Relaxed structures: P63mc ZnS(10-10) [4H polytype] on C2221 Y3TaO7(110)

2 cells of ZnS(10-10) on 2 of Y3TaO7(110), with [1-210] along [001]; the film is strained by +3.4% and −2.2% in the plane and −0.1% along its normal. The learned potential PET-MAD placed the film on the substrate, for up to three pairs of terminations. DFT then relaxed up to 6 Å on each side of the interface, with the rest of the substrate held and the rest of the film rigid, and the same atoms of each slab alone.

The strained slab of P63mc ZnS(10-10) [4H polytype] alone (48 S and 48 Zn atoms), relaxed in r2SCAN+rVV10:
96
Lattice="0 7.4245 0 -12.8481 0 0 0 0 32" pbc="T T F"
S -12.617 0.013 6.532
S -12.617 3.725 6.532
Zn -1.811 0.012 7.239
Zn -1.812 3.724 7.239
Zn -11.75 1.869 7.608
S -9.459 1.867 7.647
Zn -11.75 5.581 7.608
S -9.459 5.579 7.647
S -3.038 1.868 7.79
S -3.038 5.58 7.79
Zn -5.232 1.87 8.347
Zn -5.232 5.582 8.346
Zn -8.988 0.011 8.815
Zn -8.988 3.723 8.815
S -6.35 0.014 8.897
S -6.35 3.726 8.897
S -12.697 1.867 9.915
S -12.697 5.58 9.915
Zn -2.143 1.867 10.067
Zn -2.143 5.579 10.067
Zn -11.899 0.011 11.064
S -9.545 0.003 11.091
Zn -5.498 0.015 11.106
S -3.126 0.011 11.07
Zn -11.899 3.723 11.064
S -9.545 3.716 11.091
Zn -5.498 3.727 11.106
S -3.126 3.723 11.07
Zn -8.71 1.857 12.184
S -6.343 1.871 12.188
Zn -8.71 5.57 12.184
S -6.343 5.584 12.188
S -12.768 0.016 13.247
S -12.768 3.728 13.247
Zn -2.286 0.006 13.252
Zn -2.286 3.718 13.252
Zn -11.918 1.875 14.358
S -9.559 1.858 14.357
Zn -5.494 1.875 14.359
S -3.135 1.862 14.363
Zn -11.918 5.587 14.358
S -9.559 5.57 14.357
Zn -5.494 5.587 14.359
S -3.135 5.575 14.363
Zn -8.71 0.001 15.467
S -6.343 0.015 15.471
Zn -8.71 3.713 15.467
S -6.343 3.728 15.471
S -12.768 1.872 16.529
Zn -2.286 1.862 16.534
S -12.768 5.585 16.529
Zn -2.286 5.574 16.534
Zn -11.918 0.019 17.64
S -9.559 0.002 17.639
Zn -5.494 0.019 17.642
S -3.135 0.006 17.645
Zn -11.918 3.731 17.64
S -9.559 3.714 17.639
Zn -5.494 3.731 17.642
S -3.135 3.719 17.645
Zn -8.71 1.857 18.749
Zn -8.71 5.57 18.749
S -6.343 1.871 18.754
S -6.343 5.584 18.754
S -12.768 0.016 19.812
Zn -2.286 0.006 19.817
S -12.768 3.728 19.812
Zn -2.286 3.718 19.817
Zn -11.909 1.872 20.884
S -9.546 1.866 20.934
Zn -5.479 1.868 20.927
S -3.121 1.863 20.913
Zn -11.909 5.584 20.884
S -9.546 5.578 20.934
Zn -5.479 5.581 20.927
S -3.121 5.576 20.913
Zn -8.575 0.009 21.942
Zn -8.575 3.721 21.942
S -6.271 0.012 22.082
S -6.271 3.724 22.082
S -12.781 1.867 23.09
S -12.781 5.58 23.09
Zn -2.556 1.869 23.183
Zn -2.556 5.581 23.183
Zn -11.665 0.012 23.64
Zn -11.665 3.724 23.64
S -9.474 0.009 24.209
S -9.474 3.722 24.209
S -3.037 0.013 24.343
S -3.037 3.725 24.343
Zn -5.331 0.016 24.378
Zn -5.331 3.728 24.378
Zn -8.244 1.865 24.765
Zn -8.244 5.577 24.765
S -6.199 1.872 25.451
S -6.199 5.584 25.451

The interface (84 O, 48 S, 12 Ta, 36 Y and 48 Zn atoms), relaxed in r2SCAN+rVV10:
228
Lattice="0 7.4245 0 -12.8481 0 0 0 0 50.4" pbc="T T F"
O -10.548 3.737 6.608
O -4.124 3.737 6.608
O -7.382 1.874 6.756
O -0.958 1.874 6.756
O -7.415 5.501 6.965
O -0.991 5.501 6.965
Y -9.498 1.954 7.316
Y -3.074 1.954 7.316
Y -12.584 3.684 7.463
Y -6.16 3.684 7.463
Y -9.423 5.281 7.726
Y -2.999 5.281 7.726
Y -6.603 7.416 7.804
Y -0.179 7.416 7.804
O -11.442 5.785 8.345
O -5.018 5.785 8.345
O -11.543 1.722 8.376
O -5.119 1.722 8.376
O -8.778 0.171 8.584
O -2.354 0.171 8.584
O -8.801 3.376 8.74
O -2.377 3.376 8.74
O -6.569 3.981 10.122
O -0.145 3.981 10.122
O -6.606 7.205 10.118
O -0.182 7.205 10.118
O -9.032 5.548 10.193
O -2.607 5.548 10.193
Y -11.466 5.624 10.544
Y -5.042 5.624 10.544
Y -11.878 1.871 10.56
Y -5.454 1.871 10.56
Ta -8.446 3.713 10.612
Ta -2.022 3.713 10.612
Ta -8.531 7.417 10.588
Ta -2.107 7.417 10.588
O -10.393 0.242 11.034
O -3.969 0.242 11.034
O -7.907 1.852 10.999
O -1.483 1.852 10.999
O -10.393 3.516 11.081
O -3.97 3.516 11.081
O -8.177 7.117 12.472
O -1.753 7.117 12.472
O -8.303 3.9 12.568
O -1.879 3.9 12.568
O -11.813 1.856 12.772
O -5.388 1.856 12.772
O -11.73 5.568 12.831
O -5.306 5.568 12.831
Y -7.493 1.802 13.404
Y -1.069 1.802 13.404
Y -10.516 3.712 13.456
Y -4.092 3.712 13.456
Y -10.742 0 13.773
Y -4.318 0 13.773
Y -7.341 5.515 13.826
Y -0.917 5.515 13.826
O -9.528 1.856 14.398
O -3.105 1.856 14.398
O -9.446 5.568 14.457
O -3.022 5.568 14.457
O -6.532 0.188 14.662
O -0.108 0.188 14.662
O -6.658 3.405 14.758
O -0.234 3.405 14.758
O -6.94 5.568 16.241
O -0.516 5.568 16.241
O -10.857 7.236 16.155
O -4.433 7.236 16.155
O -10.906 4.02 16.306
O -4.482 4.02 16.306
Y -9.802 1.91 16.647
Y -3.378 1.91 16.647
Ta -12.786 3.712 16.644
Ta -6.362 3.712 16.644
Ta -12.794 0 16.656
Ta -6.37 0 16.656
Y -9.354 5.622 16.652
Y -2.93 5.622 16.652
O -8.249 0.308 16.993
O -1.825 0.308 16.993
O -12.216 1.856 17.058
O -5.792 1.856 17.058
O -8.299 3.524 17.144
O -1.875 3.524 17.144
O -12.498 7.117 18.542
O -6.074 7.117 18.542
O -12.624 3.9 18.638
O -6.2 3.9 18.638
O -3.281 1.835 18.84
O -9.659 1.808 18.858
O -9.624 5.577 18.895
O -3.2 5.589 18.873
Y -11.773 1.761 19.462
Y -5.353 1.83 19.526
Y -8.406 3.692 19.485
Y -2.029 3.709 19.601
Y -2.138 0.009 19.7
Y -5.293 5.531 19.844
Y -11.645 5.529 19.893
Y -8.652 7.417 19.993
O -0.875 1.822 20.448
O -0.897 5.597 20.488
O -4.398 0.138 20.686
O -7.378 1.913 20.655
O -4.388 3.558 20.671
O -7.516 5.464 20.652
O -10.836 0.15 20.823
O -10.729 3.362 20.826
O -2.156 3.745 21.927
O -5.214 5.582 22.017
O -2.194 7.386 21.952
O -11.342 5.479 22.219
O -8.683 7.359 22.312
Y -1.376 1.85 22.622
Ta -4.149 3.834 22.552
Y -1.058 5.569 22.599
Ta -4.161 7.283 22.584
Ta -10.717 3.629 22.659
O -3.765 1.862 22.774
Y -7.443 1.877 22.91
Y -7.237 5.615 22.853
Ta -10.662 7.321 22.86
O -8.893 3.973 23.026
O -5.972 3.484 23.118
O -5.973 0.255 23.17
O -3.296 5.562 23.22
O -10.397 1.801 23.269
O -12.62 0.151 23.35
O -12.575 3.509 23.412
O -10.072 6.435 24.371
S -2.837 0.116 25.117
S -2.827 3.634 25.131
Zn -0.497 0.043 25.229
Zn -0.507 3.666 25.273
S -6.116 5.618 25.898
S -6.202 1.902 25.971
Zn -3.756 5.588 26.043
Zn -3.884 1.879 26.183
S -12.569 5.577 26.237
Zn -10.236 5.769 26.155
S -12.49 1.851 26.33
Zn -10.251 1.927 26.653
Zn -6.786 0.03 27.14
Zn -6.817 3.784 27.111
S -9.282 3.885 27.153
S -9.228 0.061 27.325
S -2.965 5.608 28.3
S -2.968 1.899 28.365
Zn -0.645 5.598 28.395
Zn -0.653 1.893 28.456
S -12.544 0.025 29.445
S -6.13 0.041 29.402
Zn -3.793 0.026 29.441
S -12.526 3.758 29.44
Zn -10.15 3.792 29.393
S -6.154 3.765 29.382
Zn -3.808 3.771 29.439
Zn -10.186 0.052 29.461
S -9.332 1.917 30.536
Zn -6.966 1.903 30.531
S -9.332 5.63 30.536
Zn -6.966 5.616 30.531
S -2.907 0.062 31.594
Zn -0.542 0.052 31.599
S -2.907 3.775 31.594
Zn -0.542 3.764 31.599
S -12.541 1.909 32.71
Zn -10.182 1.921 32.706
S -6.117 1.904 32.704
Zn -3.757 1.921 32.705
S -12.541 5.621 32.71
Zn -10.182 5.633 32.706
S -6.117 5.617 32.704
Zn -3.757 5.633 32.705
Zn -6.966 0.047 33.814
S -9.332 0.061 33.818
S -9.332 3.774 33.818
Zn -6.966 3.76 33.814
S -2.907 1.919 34.877
Zn -0.542 1.908 34.882
S -2.907 5.631 34.877
Zn -0.542 5.62 34.882
S -6.117 0.048 35.987
S -12.541 0.052 35.992
Zn -10.182 0.065 35.989
Zn -3.757 0.065 35.987
S -12.541 3.765 35.992
Zn -10.182 3.777 35.989
S -6.117 3.76 35.987
Zn -3.757 3.777 35.987
S -9.332 1.917 37.101
Zn -6.966 1.903 37.097
S -9.332 5.63 37.101
Zn -6.966 5.616 37.097
S -2.907 0.062 38.159
Zn -0.542 0.052 38.164
S -2.907 3.775 38.159
Zn -0.542 3.764 38.164
Zn -3.766 1.918 39.231
Zn -3.766 5.63 39.231
S -12.554 1.91 39.261
Zn -10.197 1.915 39.274
S -6.13 1.912 39.281
S -12.554 5.622 39.261
Zn -10.197 5.627 39.274
S -6.13 5.624 39.281
Zn -7.101 0.055 40.289
Zn -7.101 3.768 40.289
S -9.405 0.058 40.429
S -9.405 3.77 40.429
S -2.894 1.914 41.438
S -2.894 5.626 41.438
Zn -0.271 1.915 41.53
Zn -0.271 5.627 41.53
Zn -4.011 0.058 41.988
Zn -4.011 3.77 41.988
S -6.202 0.056 42.556
S -6.202 3.768 42.556
S -12.639 0.06 42.69
Zn -10.344 0.062 42.725
S -12.639 3.772 42.69
Zn -10.344 3.774 42.725
Zn -7.432 1.911 43.112
Zn -7.432 5.623 43.112
S -9.476 1.918 43.798
S -9.476 5.63 43.798
